Relaxed structures from a DFT study of these cases:
- Al on Ga's site with added F near the interface of amorphous Al2O3 on amorphous InGaZnO4
- Al on Ga's site near the interface of amorphous Al2O3 on amorphous InGaZnO4

They can include metastable forms and reference structures, such as a clean host or a free molecule. Learned potentials proposed many of the starting structures, and made any amorphous part.

A periodic cell (Al53FGa19In20O158Zn20, charge +1), relaxed in r2SCAN:
271
Lattice="11 0 0 0 11 0 0 0 25.6374" pbc="T T T"
O 7.589 9.476 0.234
Ga 8.313 3.747 0.314
O 0.294 9.911 0.25
In 2.589 3.949 0.502
Zn 6.958 0.248 0.687
Zn 3.561 0.538 0.689
O 5.726 7.178 0.673
Ga 5.709 5.292 1.086
O 8.986 5.324 1.095
In 3.596 7.508 1.088
O 1.407 7.714 1.144
In 9.427 9.084 1.065
O 5.862 3.226 1.181
In 10.967 6.138 1.176
O 3.855 5.38 1.335
O 3.107 2.203 1.649
O 9.103 2.66 1.609
Zn 0.009 2.888 1.646
O 3.369 9.804 1.6
O 0.429 0.966 1.75
Zn 1.49 9.638 1.846
O 0.95 4.468 2.188
O 5.854 0.293 2.367
O 9.66 7.538 2.55
O 8.817 10.6 2.474
Ga 5.817 2.124 2.585
O 6.41 5.542 2.882
Zn 8.466 5.809 2.95
Ga 10.392 0.297 3.098
O 4.322 7.69 3.101
Ga 2.861 2.026 3.443
Zn 8.882 2.866 3.51
O 0.423 9.722 3.503
In 4.306 9.873 3.492
O 1.068 6.709 3.722
O 7.174 2.118 3.841
O 4.613 2.693 3.906
Zn 4.987 4.7 3.974
Ga 1.349 4.864 3.983
Ga 10.756 7.979 3.984
In 7.404 10.929 4.136
O 2.945 0.36 4.155
O 9.385 4.55 4.242
Zn 2.889 7.117 4.274
In 6.064 7.32 4.296
O 1.644 2.998 4.368
O 10.119 1.464 4.494
O 6.061 9.384 4.463
O 3.216 5.186 4.591
O 7.955 6.884 5.018
Zn 1.637 10.199 5.024
O 2.977 8.828 5.134
Ga 5.723 2.422 5.516
O 8.783 10.065 5.494
O 6.171 4.248 5.566
Zn 0.15 2.938 5.674
O 10.682 8.126 5.792
O 6.624 0.91 5.949
O 0.86 4.899 5.908
In 8.347 4.98 5.96
O 5.076 6.816 6.126
In 2.805 4.068 6.417
In 9.79 0.547 6.503
O 4.155 2.356 6.611
In 8.691 8.236 6.595
Zn 0.321 6.527 6.75
O 0.849 10.758 6.709
In 3.887 8.281 6.941
O 9.732 2.642 7.028
Zn 2.733 0.934 7.111
O 1.514 2.539 7.192
Zn 5.695 5.364 7.316
O 4.205 10.398 7.253
O 9.435 6.286 7.391
O 1.767 7.651 7.612
In 6.406 10.807 7.655
O 7.455 4.424 7.779
O 7.069 8.795 7.796
Ga 0.826 9.273 7.841
O 4.032 4.53 8.08
O 8.467 0.408 8.165
In 8.095 2.531 8.518
Ga 4.42 2.684 8.579
O 10.149 9.052 8.617
O 6.088 1.871 8.659
In 0.266 3.035 8.818
Zn 8.562 5.491 9.008
O 4.228 8.331 9.047
O 3.333 1.151 9.105
Ga 3.917 10.253 9.136
O 5.918 6.117 9.178
O 2.034 9.758 9.225
O 10.983 1.109 9.529
O 9.442 3.803 9.646
Zn 2.246 7.703 9.62
In 6.336 8.154 9.658
O 5.721 10.374 9.785
O 1.687 3.962 10.006
In 9.399 10.949 10.041
Ga 9.94 7.918 10.114
Zn 1.636 0.407 10.209
Ga 4.604 5.29 10.168
O 8.301 7.006 10.194
O 4.515 3.426 10.382
O 0.475 6.998 10.404
Zn 6.125 1.205 10.567
O 8.058 1.521 10.583
O 3.221 6.483 10.763
Ga 2.868 3.056 11.202
O 9.347 9.296 11.263
In 1.176 5.376 11.584
F 0.838 10.131 11.609
O 2.18 1.469 11.71
In 9.165 2.87 11.713
O 5.46 5.943 11.83
Zn 7.508 6.275 11.934
Al 4.26 7.485 11.935
O 5.848 8.439 11.947
O 3.386 9.142 11.94
O 5.182 1.155 12.222
O 10.934 3.716 12.238
O 8.115 4.548 12.402
O 2.84 4.318 12.525
Zn 4.942 10.266 12.452
O 10.056 1.145 12.764
Ga 0.89 1.307 13.004
Ga 9.694 8.921 13.04
Ga 1.95 9.381 13.073
O 8.251 7.678 13.247
Zn 4.352 5.109 13.422
O 0.456 8.274 13.402
O 3.661 7.005 13.494
Ga 5.841 2.064 13.643
O 0.543 5.644 13.61
O 7.694 2.209 13.791
Ga 6.646 8.396 13.769
O 5.791 3.892 13.907
O 1.471 10.882 14.005
Al 0.045 4.027 14.055
Al 7.72 4.062 14.057
O 6.213 10.154 14.064
O 1.018 2.576 14.292
O 9.445 9.935 14.534
Al 0.621 7.002 14.637
In 9.263 1.078 14.768
O 9.42 3.801 14.821
O 2.99 9.124 14.888
O 7.443 5.556 15.056
O 5.29 1.461 15.345
Al 3.65 7.486 15.284
O 5.74 7.595 15.26
O 4.137 5.656 15.462
O 10.194 7.225 15.613
Al 6.162 10.937 15.649
O 1.986 6.741 15.66
Al 1.976 10.39 15.659
O 3.056 3.389 15.842
Al 5.835 5.699 15.889
Al 9.812 8.977 15.991
Al 1.4 2.498 16.052
O 0.646 4.267 16.076
Al 2.432 5.033 16.09
Al 8.633 6.482 16.054
O 7.808 0.299 16.206
O 2.252 0.982 16.309
O 10.537 1.868 16.419
Al 4.582 2.754 16.414
O 8.186 8.248 16.355
O 0.439 9.648 16.36
Al 9.833 3.57 16.65
O 5.775 4.069 16.767
O 5.509 9.76 16.786
Al 6.517 8.236 16.933
O 8.097 2.78 17.232
O 8.929 5.133 17.195
O 3.938 7.668 17.274
O 6.658 6.396 17.39
Al 7.302 4.282 17.633
O 2.712 10.115 17.619
Al 7.905 1.127 17.77
O 4.298 1.923 17.927
O 2.493 5.217 17.857
Al 4.187 9.3 17.857
Al 2.628 1.045 18.133
O 1.532 2.571 18.056
Al 0.954 9.565 18.07
Al 2.736 6.875 18.338
O 10.318 3.501 18.496
O 1.364 7.931 18.557
O 10.193 9.087 18.608
O 6.492 0.525 18.651
O 9.337 0.796 18.747
Al 10.896 1.78 18.656
Al 1.152 4.289 18.65
O 6.75 8.51 18.714
O 0.893 0.194 18.827
O 0.115 5.731 18.934
Al 9.449 5.026 19.233
Al 7.206 6.792 19.151
O 7.479 4.715 19.339
O 8.944 6.821 19.349
Al 10.691 7.433 19.284
Al 5.12 1.505 19.471
O 4.548 9.336 19.635
Al 9.478 10.299 19.678
Al 6.385 9.968 19.801
O 3.336 0.865 19.874
O 3.468 6.732 19.944
O 1.889 4.226 20.347
O 5.957 6.38 20.349
O 0.456 1.907 20.453
O 5.989 2.791 20.46
O 7.991 10.185 20.531
Al 0.988 0.189 20.722
Al 4.85 7.754 20.749
Al 6.161 4.613 20.791
O 5.562 0.344 20.882
O 2.077 9.746 20.86
O 9.771 4.686 20.961
O 0.117 7.462 21.017
Al 3.766 10.468 20.955
Al 2.961 5.462 21.052
O 10.454 10.369 21.099
Al 1.314 2.984 21.487
O 6.206 8.771 21.46
O 4.387 4.569 21.639
Al 6.598 1.646 21.826
Al 0.06 5.754 21.831
Al 1.681 8.174 21.791
O 3.623 8.225 22.02
O 1.83 6.275 22.145
Al 7.593 9.606 22.152
O 8.267 2.327 22.259
O 7.191 4.847 22.307
Al 8.863 4.17 22.402
O 1.016 0.469 22.54
O 2.712 2.446 22.503
O 0.466 3.977 22.646
O 3.877 10.919 22.77
Al 4.156 3.369 22.925
Al 10.618 10.242 22.886
O 6.986 0.092 23.018
O 9.069 9.071 23
O 5.62 2.393 23.137
O 9.797 5.933 23.105
Al 2.484 0.849 23.318
O 0.777 8.853 23.285
O 5.034 6.424 23.621
Al 4.161 7.897 23.648
Al 6.592 5.752 23.719
Al 9.291 7.457 23.777
Al 5.355 10.818 23.761
Al 8.713 1.71 23.88
O 10.011 0.525 24.198
O 9.326 3.531 24.205
O 7.591 7.16 24.202
Al 0.112 3.934 24.339
O 5.374 9.111 24.264
O 4.072 3.477 24.693
O 2.841 8.037 24.775
O 2.162 0.53 24.979
Al 5.725 2.641 25.029
Al 1.059 8.391 25.025
O 6.713 4.6 25.103
O 5.209 0.806 25.244
O 7.515 1.947 25.191
O 1.009 5.15 25.221
O 10.281 7.661 25.242
Al 6.576 8.215 25.217
O 0.598 2.575 25.351
Al 0.457 0.743 25.514

A periodic cell (Al53FGa19In20O158Zn20, charge +1), relaxed in r2SCAN:
271
Lattice="11 0 0 0 11 0 0 0 25.6374" pbc="T T T"
O 7.594 9.461 0.238
Ga 8.287 3.701 0.324
O 0.283 9.901 0.262
In 2.573 3.91 0.502
Zn 6.916 0.225 0.624
Zn 3.567 0.494 0.646
O 5.726 7.162 0.676
Ga 5.7 5.272 1.092
O 8.994 5.268 1.091
In 10.963 6.108 1.149
In 3.581 7.469 1.058
O 1.394 7.687 1.128
In 9.421 9.051 1.091
O 5.891 3.183 1.202
O 3.848 5.349 1.318
O 3.376 9.749 1.539
O 3.106 2.157 1.614
O 9.043 2.604 1.642
Zn 10.944 2.86 1.647
O 0.41 0.948 1.77
Zn 1.503 9.607 1.836
O 0.933 4.415 2.18
O 5.824 0.223 2.294
Ga 5.841 2.032 2.58
O 9.673 7.466 2.554
O 8.85 10.495 2.577
O 6.422 5.488 2.89
Zn 8.488 5.716 2.947
Ga 10.425 0.241 3.139
O 4.332 7.645 3.072
Ga 2.875 1.933 3.398
In 4.361 9.819 3.409
O 0.456 9.657 3.505
Zn 8.84 2.748 3.55
O 1.116 6.652 3.719
O 7.155 1.939 3.902
O 4.622 2.579 3.897
Zn 5.041 4.577 3.998
Ga 1.382 4.801 3.953
Ga 10.789 7.909 3.97
O 2.948 0.252 4.067
O 9.354 4.443 4.254
Zn 2.935 7.056 4.268
In 6.079 7.247 4.269
In 7.471 10.812 4.251
O 1.689 2.914 4.366
O 6.093 9.301 4.415
O 10.113 1.364 4.564
O 3.247 5.1 4.55
Zn 1.686 10.103 5.004
O 7.941 6.816 5.076
O 3.048 8.769 5.154
Ga 5.717 2.225 5.522
Zn 0.105 2.838 5.604
O 6.185 4.051 5.57
O 8.817 9.99 5.655
O 10.717 8.041 5.773
O 0.864 4.787 5.865
In 8.327 4.899 5.971
O 6.57 0.704 6.054
O 5.07 6.699 6.089
In 2.819 3.856 6.282
O 4.08 2.063 6.546
In 9.818 0.427 6.708
Zn 0.33 6.427 6.667
In 8.716 8.143 6.686
O 0.949 10.664 6.734
In 3.925 8.134 6.941
O 9.705 2.539 7.044
Zn 2.668 0.746 7.189
O 1.482 2.458 7.189
Zn 5.709 5.214 7.257
O 9.475 6.181 7.375
O 1.859 7.556 7.587
O 4.205 10.015 7.676
O 7.507 4.353 7.814
Ga 0.883 9.167 7.845
O 4.073 4.279 7.934
O 7.032 8.671 7.93
In 6.356 10.679 7.86
O 8.451 0.333 8.374
O 10.152 8.885 8.421
Ga 4.345 2.496 8.501
In 8.045 2.478 8.526
O 6.04 1.766 8.62
In 0.196 3.031 8.687
Zn 8.638 5.462 9.02
O 3.29 1.013 9.09
O 5.857 5.996 9.078
O 10.942 1.088 9.409
O 1.866 9.613 9.401
Zn 2.012 7.315 9.542
Ga 3.82 9.924 9.602
O 9.509 3.775 9.665
O 2.528 5.262 9.846
In 6.331 7.921 9.775
O 4.105 8.003 9.778
Zn 1.625 0.463 10.019
O 1.839 3.931 9.953
Ga 4.519 5.132 9.973
Ga 9.958 7.959 10.013
O 5.66 10.347 10.034
O 0.189 6.649 10.211
O 8.332 7.033 10.214
O 4.53 3.269 10.346
In 9.358 0.177 10.365
Zn 5.965 1.363 10.573
O 7.91 1.701 10.637
O 9.811 9.365 11.252
Ga 3.039 2.967 11.398
F 2.302 7.249 11.502
O 2.039 1.487 11.577
O 4.71 5.996 11.593
In 9.13 2.976 11.726
In 1.049 5.365 11.693
Al 4.129 7.705 11.741
O 3.475 9.602 11.749
O 5.918 8.321 11.984
Zn 8.242 6.492 12.105
O 5.066 1.359 12.271
O 10.962 3.636 12.302
Zn 5.169 10.391 12.32
O 8.161 4.693 12.41
O 10.042 0.984 12.45
O 2.693 4.258 12.623
Ga 0.836 1.29 12.925
Ga 9.921 9.145 13.112
Zn 4.3 5.131 13.298
O 8.419 7.963 13.287
Ga 2.401 9.21 13.286
O 0.612 8.374 13.421
O 3.617 7.661 13.455
Ga 5.886 2.188 13.65
O 0.253 5.718 13.615
O 7.765 2.283 13.664
Ga 6.661 8.444 13.732
O 1.534 10.823 13.805
O 5.861 4.015 13.886
Al 7.724 4.171 14.045
O 6.285 10.239 14.001
Al 0.013 4.029 14.131
O 0.723 2.382 14.361
Al 0.578 7.07 14.633
O 9.574 10.115 14.621
In 9.293 1.219 14.797
O 9.366 3.768 14.873
O 7.509 5.703 14.999
O 3.094 9.345 15.125
O 5.782 7.679 15.243
O 5.334 1.552 15.329
O 4.15 5.779 15.263
Al 3.689 7.622 15.269
O 2.011 6.814 15.548
Al 6.178 0.003 15.606
Al 1.902 10.544 15.562
O 10.217 7.356 15.687
O 3.063 3.446 15.756
Al 5.845 5.781 15.771
O 0.693 4.324 15.917
Al 2.48 5.115 15.997
Al 1.384 2.57 16.067
Al 8.636 6.608 16.1
Al 9.841 9.104 16.121
O 7.804 0.424 16.185
O 2.244 1.062 16.288
Al 4.585 2.832 16.387
O 8.188 8.377 16.357
O 0.495 9.772 16.361
O 10.505 1.94 16.551
Al 9.731 3.6 16.713
O 5.75 4.183 16.703
O 5.534 9.834 16.756
Al 6.521 8.308 16.922
O 8.922 5.202 17.177
O 8.032 2.878 17.277
O 6.694 6.451 17.338
O 3.951 7.735 17.254
Al 7.249 4.416 17.622
Al 7.868 1.206 17.778
O 2.489 5.29 17.774
Al 4.201 9.383 17.828
O 2.759 10.262 17.751
O 4.3 2.024 17.91
O 1.539 2.663 18.026
Al 2.64 1.126 18.135
Al 1.028 9.666 18.063
Al 2.743 6.936 18.314
O 10.316 3.587 18.494
O 1.38 8.012 18.517
O 10.185 9.164 18.495
O 6.461 0.577 18.637
Al 10.869 1.847 18.618
Al 1.167 4.372 18.643
O 6.719 8.555 18.702
O 0.858 0.277 18.82
O 9.297 0.868 18.753
O 0.125 5.812 18.873
Al 9.46 5.118 19.21
Al 7.203 6.85 19.151
Al 10.708 7.507 19.243
O 7.463 4.822 19.328
O 8.947 6.908 19.3
Al 5.116 1.584 19.463
O 4.547 9.399 19.628
Al 9.474 10.348 19.634
Al 6.368 10.024 19.794
O 3.341 0.98 19.88
O 3.458 6.775 19.922
O 1.89 4.288 20.331
O 0.439 1.975 20.43
O 6.002 2.861 20.442
O 5.947 6.446 20.352
O 7.99 10.201 20.494
Al 0.959 0.254 20.708
Al 4.834 7.818 20.732
Al 6.158 4.678 20.798
O 2.071 9.815 20.839
O 5.565 0.413 20.872
O 9.77 4.769 20.93
Al 3.752 10.552 20.921
O 0.118 7.535 20.975
Al 2.954 5.522 21.059
O 10.44 10.401 21.067
Al 1.301 3.042 21.469
O 6.186 8.832 21.458
O 4.379 4.615 21.639
Al 6.603 1.705 21.811
Al 0.05 5.838 21.802
Al 1.668 8.22 21.767
O 3.604 8.243 22.009
O 1.813 6.313 22.148
Al 7.598 9.642 22.125
O 8.279 2.364 22.237
O 7.201 4.883 22.305
Al 8.894 4.224 22.39
O 0.99 0.514 22.521
O 2.69 2.494 22.503
O 0.412 3.992 22.631
O 3.862 10.958 22.742
Al 4.146 3.405 22.921
Al 10.608 10.265 22.862
O 6.991 0.125 22.997
O 9.059 9.09 22.981
O 5.622 2.443 23.118
O 9.787 5.971 23.084
Al 2.463 0.881 23.302
O 0.769 8.889 23.275
O 5.03 6.438 23.63
Al 4.145 7.905 23.634
Al 6.585 5.755 23.73
Al 5.349 10.823 23.713
Al 9.272 7.482 23.77
Al 8.713 1.728 23.854
O 10.001 0.529 24.187
O 9.314 3.546 24.21
O 7.583 7.162 24.21
Al 0.102 3.918 24.333
O 5.363 9.123 24.256
O 4.064 3.474 24.694
O 2.822 8.031 24.757
O 2.141 0.528 24.958
Al 5.719 2.648 25.018
Al 1.044 8.393 25.01
O 6.685 4.587 25.11
O 5.2 0.811 25.195
O 7.51 1.944 25.166
O 1.013 5.126 25.212
O 10.268 7.661 25.235
Al 6.558 8.214 25.215
O 0.567 2.561 25.363
Al 0.442 0.727 25.519

A periodic cell (Al53FGa19In20O158Zn20, charge +1), relaxed in r2SCAN:
271
Lattice="11 0 0 0 11 0 0 0 25.6374" pbc="T T T"
O 7.573 9.487 0.21
O 0.281 9.923 0.235
Ga 8.312 3.748 0.291
In 2.575 3.956 0.489
Zn 6.963 0.258 0.703
Zn 3.544 0.56 0.682
O 5.722 7.187 0.666
In 9.411 9.104 1.03
Ga 5.694 5.295 1.056
O 8.989 5.327 1.06
In 3.588 7.521 1.062
O 1.401 7.731 1.137
O 5.83 3.232 1.162
In 10.963 6.152 1.166
O 3.843 5.39 1.32
O 3.067 2.215 1.65
O 9.082 2.666 1.599
Zn 10.986 2.901 1.627
O 3.332 9.834 1.594
O 0.399 0.975 1.733
Zn 1.457 9.657 1.843
O 0.93 4.472 2.177
O 5.819 0.306 2.368
O 8.757 10.631 2.429
O 9.608 7.56 2.51
Ga 5.777 2.142 2.569
O 6.391 5.553 2.85
Zn 8.441 5.822 2.895
Ga 10.333 0.323 3.063
O 4.288 7.713 3.065
Ga 2.813 2.054 3.445
Zn 8.851 2.89 3.495
O 0.357 9.744 3.478
In 4.243 9.906 3.486
O 0.991 6.722 3.683
O 7.138 2.148 3.821
O 4.571 2.723 3.877
Zn 4.933 4.733 3.926
Ga 1.28 4.884 3.975
Ga 10.685 7.999 3.953
In 7.339 10.949 4.106
O 2.882 0.395 4.178
O 9.376 4.581 4.204
Zn 2.825 7.131 4.19
In 6.04 7.343 4.222
O 1.603 3.026 4.388
O 10.085 1.485 4.469
O 3.161 5.216 4.547
O 5.991 9.405 4.472
O 7.924 6.923 4.966
O 2.888 8.847 5.046
Zn 1.548 10.219 5.016
O 8.73 10.087 5.444
Ga 5.696 2.467 5.479
O 6.144 4.29 5.507
Zn 0.125 2.974 5.699
O 10.605 8.157 5.754
O 6.563 0.933 5.911
O 0.815 4.956 5.907
In 8.318 5.024 5.903
O 5.043 6.85 6.043
In 2.77 4.129 6.393
In 9.745 0.564 6.45
O 4.116 2.409 6.555
In 8.616 8.27 6.557
Zn 0.253 6.592 6.726
O 0.804 10.79 6.72
In 3.88 8.356 6.805
Zn 2.7 1.003 7.018
O 9.727 2.638 7.031
O 1.484 2.616 7.226
Zn 5.662 5.398 7.231
O 4.094 10.463 7.181
O 9.359 6.337 7.367
O 1.712 7.728 7.571
In 6.332 10.864 7.628
O 7.456 4.401 7.695
O 7.015 8.85 7.777
Ga 0.827 9.355 7.925
O 4.023 4.581 8.022
O 8.426 0.421 8.113
In 8.092 2.547 8.505
Ga 4.379 2.745 8.52
O 6.064 1.944 8.599
O 10.136 9.095 8.65
In 0.219 3.114 8.848
O 4.143 8.372 8.886
O 3.283 1.226 9.029
Zn 8.411 5.549 8.971
O 6.076 6.123 9.07
Ga 3.815 10.286 9.074
O 1.95 9.859 9.347
Zn 2.332 7.462 9.447
O 10.906 1.198 9.638
In 6.221 8.181 9.6
O 9.376 3.845 9.658
O 5.6 10.476 9.683
In 9.345 10.91 9.959
Zn 1.661 0.634 10.099
O 1.654 4.015 10.066
Ga 10.038 7.908 10.132
Ga 4.862 5.283 10.197
O 8.412 7.02 10.225
O 4.516 3.433 10.336
O 0.57 6.94 10.306
Zn 6.055 1.284 10.498
O 8.023 1.486 10.554
O 3.528 6.513 10.631
Ga 2.889 3.151 11.232
O 9.649 9.35 11.301
O 5.677 8.456 11.61
O 2.19 1.519 11.701
In 9.157 2.774 11.734
In 1.138 5.396 11.666
O 5.797 5.636 11.79
Zn 7.665 6.255 11.928
Al 3.995 7.702 11.902
O 3.262 9.379 11.922
O 5.2 1.205 12.192
O 10.951 3.601 12.287
Zn 4.938 10.316 12.368
O 2.916 4.441 12.542
O 8.29 4.551 12.487
F 2.278 7.213 12.612
O 10.092 1.054 12.771
Ga 0.912 1.323 13.008
Ga 9.497 8.947 13.105
O 8.017 7.763 13.195
Ga 1.972 9.2 13.233
Zn 4.56 5.129 13.326
O 4.544 7.307 13.54
O 0.277 8.358 13.46
Ga 5.891 2.049 13.632
O 0.243 5.636 13.567
O 7.75 2.164 13.703
Ga 6.273 8.191 13.738
O 1.456 10.821 13.931
O 5.888 3.857 13.972
O 6.051 10.023 14.037
Al 0.008 3.991 14.124
Al 7.753 4.044 14.108
O 1.018 2.546 14.317
Al 0.549 6.981 14.572
O 9.364 9.94 14.621
In 9.27 1.073 14.796
O 9.399 3.682 14.892
O 2.968 9.073 14.909
O 7.485 5.546 15.123
O 5.297 1.432 15.31
Al 3.757 7.463 15.309
O 4.187 5.65 15.424
O 2.041 6.681 15.403
O 5.822 7.572 15.534
Al 1.962 10.386 15.644
Al 6.127 10.874 15.602
O 10.205 7.2 15.664
O 3.088 3.372 15.834
O 0.661 4.264 16.021
Al 2.493 5.032 16.018
Al 5.86 5.705 15.969
Al 9.835 8.955 16.03
Al 1.436 2.506 16.069
O 7.746 0.331 16.186
Al 8.644 6.477 16.16
O 2.263 0.968 16.278
Al 4.618 2.738 16.4
O 0.453 9.648 16.365
O 10.562 1.845 16.476
O 8.261 8.239 16.508
Al 9.818 3.53 16.705
O 5.779 4.059 16.82
O 5.532 9.764 16.844
Al 6.591 8.256 17.028
O 8.099 2.781 17.285
O 8.976 5.106 17.259
O 3.881 7.661 17.276
O 6.745 6.324 17.494
O 2.722 10.115 17.616
Al 7.307 4.298 17.69
Al 7.884 1.113 17.77
O 2.47 5.234 17.793
O 4.319 1.886 17.904
Al 4.185 9.284 17.866
O 1.567 2.565 18.038
Al 2.649 1.027 18.116
Al 0.968 9.56 18.078
Al 2.729 6.857 18.359
O 10.361 3.487 18.514
Al 10.908 1.755 18.626
Al 1.179 4.279 18.642
O 1.368 7.924 18.563
O 10.211 9.08 18.625
O 6.503 0.509 18.689
O 9.336 0.773 18.728
O 0.907 0.189 18.82
O 6.76 8.482 18.794
O 0.147 5.721 18.97
Al 7.239 6.765 19.225
Al 9.48 5.008 19.255
Al 10.706 7.427 19.304
O 7.512 4.685 19.409
O 8.973 6.804 19.398
Al 5.119 1.489 19.469
O 4.548 9.321 19.645
Al 9.473 10.291 19.68
Al 6.384 9.965 19.834
O 3.347 0.854 19.864
O 3.487 6.707 19.944
O 1.928 4.21 20.331
O 0.468 1.902 20.437
O 5.968 6.364 20.396
O 5.972 2.777 20.465
O 7.994 10.186 20.553
Al 0.987 0.187 20.717
Al 6.167 4.592 20.811
Al 4.861 7.746 20.756
O 5.554 0.332 20.902
O 2.075 9.744 20.858
O 9.796 4.664 20.982
O 0.126 7.461 21.036
Al 3.764 10.46 20.959
Al 2.976 5.45 21.062
O 10.454 10.367 21.096
Al 1.327 2.977 21.471
O 6.205 8.769 21.487
O 4.397 4.562 21.657
Al 6.591 1.634 21.823
Al 0.075 5.745 21.843
Al 1.685 8.174 21.796
O 3.622 8.223 22.012
O 1.844 6.271 22.145
O 8.258 2.314 22.246
Al 7.597 9.604 22.171
O 7.195 4.833 22.322
Al 8.858 4.148 22.398
O 1.009 0.469 22.536
O 2.72 2.427 22.486
O 0.508 3.979 22.645
O 3.87 10.907 22.777
Al 4.152 3.352 22.923
Al 10.619 10.241 22.88
O 6.994 0.094 23.035
O 9.077 9.067 23.004
O 5.615 2.377 23.139
O 9.815 5.924 23.118
Al 2.478 0.842 23.313
O 0.782 8.86 23.282
O 5.035 6.433 23.628
Al 4.159 7.904 23.64
Al 6.591 5.755 23.715
Al 9.296 7.45 23.773
Al 5.352 10.823 23.764
Al 8.692 1.693 23.868
O 10.002 0.524 24.19
O 9.325 3.52 24.184
O 7.592 7.163 24.193
Al 0.108 3.947 24.326
O 5.364 9.116 24.262
O 4.062 3.472 24.687
O 2.835 8.045 24.763
O 2.148 0.541 24.973
Al 5.714 2.633 25.024
Al 1.053 8.401 25.02
O 6.709 4.606 25.099
O 7.506 1.952 25.186
O 1.005 5.161 25.214
O 10.282 7.668 25.235
Al 6.569 8.217 25.202
O 5.201 0.806 25.251
O 0.588 2.588 25.341
Al 0.442 0.756 25.5
